Relaxed crystal structures

ScFeH4 (P4/mmm), relaxed in r2SCAN:
{"group": "P4/mmm", "cell": {"a": 3.207, "c": 4.315}, "sites": [["Sc", "1a", 0, 0, 0], ["Fe", "1d", 0.5, 0.5, 0.5], ["H", "4i", 0, 0.5, 0.2794]]}

CaVH4 (P4/mmm), no spin, relaxed in r2SCAN:
{"group": "P4/mmm", "cell": {"a": 3.183, "c": 5.042}, "sites": [["Ca", "1a", 0, 0, 0], ["V", "1d", 0.5, 0.5, 0.5], ["H", "4i", 0, 0.5, 0.3076]]}

MgVH4 (P4/mmm), relaxed in r2SCAN:
{"group": "P4/mmm", "cell": {"a": 3.094, "c": 4.555}, "sites": [["Mg", "1a", 0, 0, 0], ["V", "1d", 0.5, 0.5, 0.5], ["H", "4i", 0, 0.5, 0.2758]]}

ScNiH4 (P4/mmm), relaxed in r2SCAN:
{"group": "P4/mmm", "cell": {"a": 3.175, "c": 4.275}, "sites": [["Sc", "1a", 0, 0, 0], ["Ni", "1d", 0.5, 0.5, 0.5], ["H", "4i", 0, 0.5, 0.2862]]}
